Relaxed structures: MgAg2SnSe4

The amount of As in MgAg2SnSe4 was varied, by putting it in place of one Se atom in cells of 40, 16 and 8 atoms. In each cell the atoms and the lattice relaxed.

MgAg2SnSe4 (I-42m), relaxed in PBEsol+D3 (GPAW):
{"group": "I-42m", "cell": {"a": 5.867, "c": 11.991}, "sites": [["Ag", "4d", 0, 0.5, 0.25], ["Mg", "2a", 0, 0, 0], ["Se", "8i", 0.2486, 0.2486, 0.3756], ["Sn", "2b", 0, 0, 0.5]]}

MgAg2SnSe4 (I-42m), relaxed in r2SCAN+D3(BJ) (our DFT code):
{"group": "I-42m", "cell": {"a": 5.901, "c": 12.369}, "sites": [["Ag", "4d", 0, 0.5, 0.25], ["Mg", "2a", 0, 0, 0], ["Se", "8i", 0.2476, 0.2476, 0.379], ["Sn", "2b", 0, 0, 0.5]]}

MgAg2SnSe4 (I-42m), relaxed in HISS (our DFT code):
{"group": "I-42m", "cell": {"a": 5.926, "c": 12.452}, "sites": [["Ag", "4d", 0, 0.5, 0.25], ["Mg", "2a", 0, 0, 0], ["Se", "8i", 0.2449, 0.2449, 0.3812], ["Sn", "2b", 0, 0, 0.5]]}

As substituting for Se in MgAg2SnSe4 (I-42m), 5% As, spin-polarized, relaxed in r2SCAN (our DFT code):
40
Lattice="8.8957 -3.0181 6.2627 -8.8811 3.0085 6.2365 -2.9034 -8.8354 -6.2461" pbc="T T T"
Ag -2.916 -5.837 -3.191
Ag 0.14 -8.965 -3.041
Se -4.351 -7.379 -1.559
Se 1.549 -7.422 -1.453
Se -1.442 -4.389 -1.512
Mg -5.865 -5.855 -0.093
Sn 3.06 -8.896 0.034
Mg 0.042 -5.906 0.005
Sn -2.884 -2.894 -0.025
Mg 0.124 -0.1 0.175
Se -4.447 -4.312 1.432
Se 1.495 -10.275 1.544
Se -1.505 -7.375 1.486
Se 1.524 -4.428 1.541
Se 4.419 -7.363 1.592
Se -10.2 -4.37 1.619
Se -1.475 -1.536 1.612
Ag -3.3 -6.083 3.008
Ag -0.004 -8.783 3.137
Ag -5.972 -2.902 3.108
Ag -3.016 0.06 3.059
Ag 3.082 -5.74 3.243
Ag -0.11 -3.148 3.217
Se 1.535 -7.317 4.706
Se -1.618 -4.663 4.723
Se 4.697 -4.293 4.711
Se 1.416 -1.556 4.705
Se -4.429 -1.463 4.718
Se -7.349 1.488 4.763
As -4.263 -7.429 4.906
Mg -2.962 -2.99 6.234
Mg 3.019 -2.95 6.215
Sn -5.884 -0.008 6.231
Sn -0.004 -0.027 6.194
Sn 0.026 -5.944 6.253
Se 1.496 -4.433 7.705
Se -1.459 -1.472 7.718
Se -4.422 1.497 7.702
Ag 0.047 -2.927 9.34
Ag -2.674 0.325 9.299

As substituting for Se in MgAg2SnSe4 (I-42m), 5% As, spin-polarized, relaxed in PBEsol (our DFT code):
40
Lattice="8.8931 -3.022 6.1105 -8.883 3.0134 6.0918 -2.8988 -8.8421 -6.0974" pbc="T T T"
Ag -2.919 -5.846 -3.112
Ag 0.102 -8.957 -2.96
Se -4.355 -7.377 -1.554
Se 1.55 -7.434 -1.465
Se -1.447 -4.4 -1.515
Mg -5.858 -5.866 -0.064
Sn 3.091 -8.933 -0.015
Mg 0.049 -5.917 -0.004
Sn -2.892 -2.9 -0.02
Mg 0.087 -0.063 0.137
Se 1.518 -10.279 1.535
Se -1.475 -7.393 1.498
Se -7.341 -7.332 1.483
Se 1.52 -4.433 1.542
Se -4.441 -4.316 1.464
Se 4.425 -7.385 1.573
Se -10.222 -4.371 1.621
Se -1.479 -1.521 1.605
Ag -3.161 -5.999 2.943
Ag -3.007 0.061 2.985
Ag 0.038 -8.799 3.07
Ag 3.068 -5.789 3.136
Ag -0.095 -3.12 3.116
Ag -5.955 -2.902 3.058
Se 1.547 -7.326 4.573
Se -1.586 -4.621 4.582
Se 4.638 -4.328 4.568
Se 1.409 -1.56 4.564
Se -4.43 -1.441 4.571
Se -7.362 1.516 4.602
As -4.268 -7.442 4.658
Sn 0.032 -5.944 6.121
Mg -2.972 -2.978 6.087
Mg 3.008 -2.946 6.087
Sn -5.901 0.016 6.083
Sn -0.01 -0.021 6.058
Se 1.502 -4.437 7.589
Se -1.454 -1.489 7.584
Ag 0.047 -2.94 9.137
Ag -2.779 0.202 9.075

As substituting for Se in MgAg2SnSe4 (I-42m), 5% As, spin-polarized, relaxed in r2SCAN+D3(BJ) (our DFT code):
40
Lattice="8.8348 -2.9969 6.2361 -8.8145 2.9842 6.2001 -2.883 -8.7598 -6.2137" pbc="T T T"
Ag -2.893 -5.778 -3.197
Ag 0.151 -8.94 -2.999
Se -4.312 -7.316 -1.57
Se -1.418 -4.361 -1.513
Se 1.542 -7.372 -1.447
Mg -5.814 -5.801 -0.119
Mg 0.047 -5.865 0.003
Sn -2.847 -2.865 -0.032
Sn 3.043 -8.817 0.06
Mg 0.159 -0.121 0.211
Se -7.257 -7.269 1.432
Se -4.431 -4.259 1.411
Se 1.462 -10.181 1.547
Se -1.508 -7.3 1.477
Se 1.511 -4.398 1.537
Se 4.377 -7.275 1.613
Se -10.097 -4.345 1.64
Se -1.456 -1.529 1.624
Ag -3.362 -6.068 2.962
Ag -3.004 0.072 3.029
Ag -0.024 -8.683 3.126
Ag -5.947 -2.864 3.088
Ag -0.148 -3.176 3.212
Ag 3.073 -5.634 3.265
Se 1.537 -7.248 4.668
Se -1.646 -4.675 4.7
Se 4.718 -4.218 4.68
Se 1.39 -1.583 4.67
Se -4.38 -1.468 4.681
Se -7.29 1.475 4.733
As -4.197 -7.374 4.934
Sn 0.029 -5.903 6.225
Mg -2.933 -2.98 6.202
Mg 3.014 -2.932 6.17
Sn -5.829 -0.022 6.191
Sn -0.001 -0.038 6.154
Se 1.491 -4.384 7.66
Se -1.462 -1.458 7.681
Ag -2.598 0.402 9.237
Ag 0.046 -2.892 9.285

As substituting for Se in MgAg2SnSe4 (I-42m), 5% As, spin-polarized, relaxed in HISS (our DFT code):
40
Lattice="8.8802 -3.0108 6.2624 -8.8749 3.0075 6.2525 -2.8978 -8.8341 -6.2562" pbc="T T T"
Ag -2.92 -5.855 -3.166
Ag 0.118 -8.893 -3.075
Se -4.343 -7.392 -1.515
Se -1.471 -4.377 -1.478
Se 1.559 -7.411 -1.44
Mg -5.865 -5.855 -0.069
Sn 3.042 -8.884 0.016
Mg 0.045 -5.895 0.005
Sn -2.897 -2.898 -0.011
Mg 0.077 -0.069 0.122
Se -4.422 -4.311 1.431
Se 1.527 -10.273 1.512
Se -1.482 -7.408 1.462
Se 4.418 -7.392 1.548
Se 1.535 -4.407 1.521
Se -10.22 -4.348 1.568
Se -1.488 -1.534 1.571
Ag -3.141 -6.019 3.011
Ag 0.021 -8.821 3.142
Ag -5.944 -2.895 3.114
Ag -3 0.043 3.085
Ag 3.061 -5.794 3.204
Ag -0.079 -3.083 3.202
Se 1.506 -7.312 4.744
Se 1.424 -1.509 4.737
Se -1.568 -4.622 4.762
Se 4.652 -4.337 4.755
Se -4.449 -1.434 4.767
Se -7.344 1.477 4.8
As -4.32 -7.389 4.85
Mg -2.964 -2.972 6.246
Mg 2.996 -2.945 6.236
Sn 0 -0.024 6.21
Sn 0.022 -5.934 6.259
Sn -5.891 0.011 6.257
Se 1.467 -4.443 7.701
Se -1.434 -1.467 7.707
Se -4.449 1.497 7.711
Ag -2.768 0.2 9.297
Ag 0.033 -2.939 9.372

As substituting for Se in MgAg2SnSe4 (I-42m), 5% As, spin-polarized, relaxed in HSE06 (VASP):
40
Lattice="8.9072 -3.0148 6.2789 -8.8988 3.0148 6.2661 -2.9036 -8.8403 -6.2743" pbc="T T T"
Ag -2.929 -5.856 -3.187
Ag 0.12 -8.911 -3.073
Se -4.358 -7.386 -1.532
Se 1.559 -7.412 -1.454
Se -1.466 -4.392 -1.495
Mg -5.877 -5.857 -0.071
Sn 3.061 -8.897 0.006
Mg 0.048 -5.902 0.002
Sn -2.899 -2.899 -0.016
Mg 0.086 -0.073 0.123
Se -4.442 -4.314 1.44
Se 1.527 -10.284 1.52
Se -1.48 -7.401 1.474
Se 1.531 -4.419 1.532
Se 4.433 -7.387 1.56
Se -10.248 -4.358 1.583
Se -1.481 -1.528 1.583
Ag -3.173 -6.03 3.015
Ag 0.029 -8.818 3.146
Ag -5.96 -2.89 3.123
Ag -3.006 0.05 3.085
Ag 3.076 -5.785 3.218
Ag -0.088 -3.097 3.212
Se 1.527 -7.32 4.746
Se 1.427 -1.526 4.743
Se -1.586 -4.626 4.765
Se 4.669 -4.324 4.754
Se -4.448 -1.439 4.767
Se -7.368 1.489 4.798
As -4.308 -7.404 4.855
Mg 3.011 -2.945 6.249
Sn -0.001 -0.022 6.226
Sn 0.027 -5.939 6.275
Mg -2.971 -2.973 6.262
Sn -5.905 0.013 6.267
Se 1.485 -4.437 7.727
Se -1.448 -1.471 7.737
Se -4.456 1.511 7.737
Ag -2.759 0.232 9.323
Ag 0.035 -2.939 9.391

As substituting for Se in MgAg2SnSe4 (I-42m), 12.5% As, spin-polarized, relaxed in r2SCAN (our DFT code):
16
Lattice="-2.8891 -2.9097 6.2883 2.9097 2.8891 6.2883 -5.9741 5.9741 -0.0202" pbc="T T T"
Mg -5.863 5.863 0.039
Se -1.48 1.48 4.711
Se -4.519 4.519 4.738
Sn 0.004 -0.004 6.28
Mg -3.009 3.009 6.252
Se -1.447 -1.393 7.849
Se 1.393 1.447 7.849
Se -4.459 1.533 7.785
Se -1.533 4.459 7.785
Ag -5.906 3.07 9.376
Ag -3.07 5.906 9.376
Ag -2.931 0.204 9.47
Ag -0.204 2.931 9.47
As -1.348 1.348 11.064
Se -4.383 4.383 11.087
Sn -2.86 2.86 12.495

As substituting for Se in MgAg2SnSe4 (I-42m), 12.5% As, spin-polarized, relaxed in PBEsol (our DFT code):
16
Lattice="-2.9031 -2.9032 6.1296 2.9032 2.9031 6.1296 -5.971 5.971 -0.0002" pbc="T T T"
Mg -5.857 5.857 0.039
Se -1.494 1.494 4.58
Se -4.52 4.52 4.608
Sn -0.007 0.007 6.129
Mg -3.009 3.009 6.13
Se -4.493 1.545 7.648
Se -1.545 4.493 7.648
Se -1.473 -1.388 7.695
Se 1.388 1.473 7.695
Ag -2.969 0.175 9.217
Ag -0.175 2.969 9.217
Ag -5.942 3.075 9.162
Ag -3.075 5.942 9.162
As -1.363 1.363 10.723
Se -4.399 4.399 10.767
Sn -2.864 2.864 12.172

As substituting for Se in MgAg2SnSe4 (I-42m), 12.5% As, spin-polarized, relaxed in r2SCAN+D3(BJ) (our DFT code):
16
Lattice="-2.8577 -2.8888 6.2649 2.8888 2.8577 6.2649 -5.9267 5.9267 -0.0302" pbc="T T T"
Mg -5.771 5.771 0.051
Se -1.466 1.466 4.663
Se -4.476 4.476 4.703
Sn 0.003 -0.003 6.245
Mg -2.975 2.975 6.205
Se -1.444 -1.37 7.825
Se 1.37 1.444 7.825
Se -4.419 1.533 7.751
Se -1.533 4.419 7.751
Ag -5.868 3.066 9.329
Ag -3.066 5.868 9.329
Ag -2.899 0.25 9.437
Ag -0.25 2.899 9.437
As -1.281 1.281 11.046
Se -4.307 4.307 11.038
Sn -2.794 2.794 12.453

As substituting for Se in MgAg2SnSe4 (I-42m), 12.5% As, spin-polarized, relaxed in HSE06 (VASP):
16
Lattice="-2.887 -2.8965 6.3282 2.8965 2.887 6.3282 -5.9839 5.9839 -0.0097" pbc="T T T"
Mg -5.896 5.896 0.028
Se -1.477 1.477 4.779
Se -4.535 4.535 4.8
Mg -3.021 3.021 6.305
Sn -5.978 5.978 6.316
Se -4.465 1.542 7.834
Se -1.542 4.465 7.834
Se -1.442 -1.393 7.88
Se 1.393 1.442 7.88
Ag -5.909 3.082 9.442
Ag -3.082 5.909 9.442
Ag -2.93 0.18 9.513
Ag -0.18 2.93 9.513
As -1.397 1.397 11.145
Se -4.413 4.413 11.183
Sn -2.902 2.902 12.591

As substituting for Se in MgAg2SnSe4 (I-42m), 25% As, relaxed in r2SCAN (our DFT code):
8
Lattice="5.8286 -0.1729 0.0183 0.1729 -5.8286 0.0183 2.8093 2.8464 -6.3611" pbc="T T T"
Mg 2.87 2.785 -6.341
Se 4.37 -1.496 -4.776
Se 7.152 1.285 -4.776
Ag 2.858 0.067 -3.159
Ag 5.762 -3.031 -3.141
As 4.584 -4.584 -1.538
Se 1.549 -1.549 -1.537
Sn 3.097 -3.097 -0.049

As substituting for Se in MgAg2SnSe4 (I-42m), 25% As, relaxed in PBEsol (our DFT code):
8
Lattice="5.8045 -0.1978 0.0163 0.1978 -5.8045 0.0163 2.7866 2.82 -6.2586" pbc="T T T"
Mg 2.849 2.758 -6.236
Se 4.353 -1.506 -4.65
Se 7.113 1.253 -4.65
Ag 5.767 -3.036 -3.117
Ag 2.839 0.038 -3.133
As 4.589 -4.589 -1.545
Se 1.545 -1.545 -1.536
Sn 3.1 -3.1 -0.055

As substituting for Se in MgAg2SnSe4 (I-42m), 25% As, relaxed in PBEsol+D3 (GPAW):
8
Lattice="5.6267 -0.1504 -0.0252 0.1504 -5.6267 -0.0252 2.766 2.7103 -6.2151" pbc="T T T"
Mg 3.081 2.396 -6.088
Se 4.115 -1.319 -4.714
Se 6.795 1.361 -4.714
Ag 5.305 -2.877 -3.116
Ag 2.727 0.321 -3.09
Se 1.582 -1.582 -1.701
As 4.603 -4.603 -1.491
Sn 3.076 -3.076 -0.123

As substituting for Se in MgAg2SnSe4 (I-42m), 25% As, relaxed in r2SCAN+D3(BJ) (our DFT code):
8
Lattice="5.777 -0.1754 0.0224 0.1754 -5.777 0.0224 2.778 2.8235 -6.3421" pbc="T T T"
Mg 2.864 2.737 -6.321
Se 4.311 -1.47 -4.755
Se 7.072 1.29 -4.755
Ag 5.676 -2.993 -3.126
Ag 2.817 0.101 -3.149
As 4.57 -4.57 -1.517
Se 1.55 -1.55 -1.545
Sn 3.085 -3.085 -0.045

As substituting for Se in MgAg2SnSe4 (I-42m), 25% As, relaxed in HSE06 (VASP):
8
Lattice="5.8156 -0.1918 0.0124 0.1918 -5.8156 0.0124 2.7998 2.824 -6.4077" pbc="T T T"
Mg 2.85 2.774 -6.398
Se 4.373 -1.521 -4.826
Se 7.145 1.251 -4.826
Ag 5.784 -3.056 -3.192
Ag 2.864 0.032 -3.204
As 4.568 -4.568 -1.536
Se 1.553 -1.553 -1.519
Sn 3.089 -3.089 -0.043
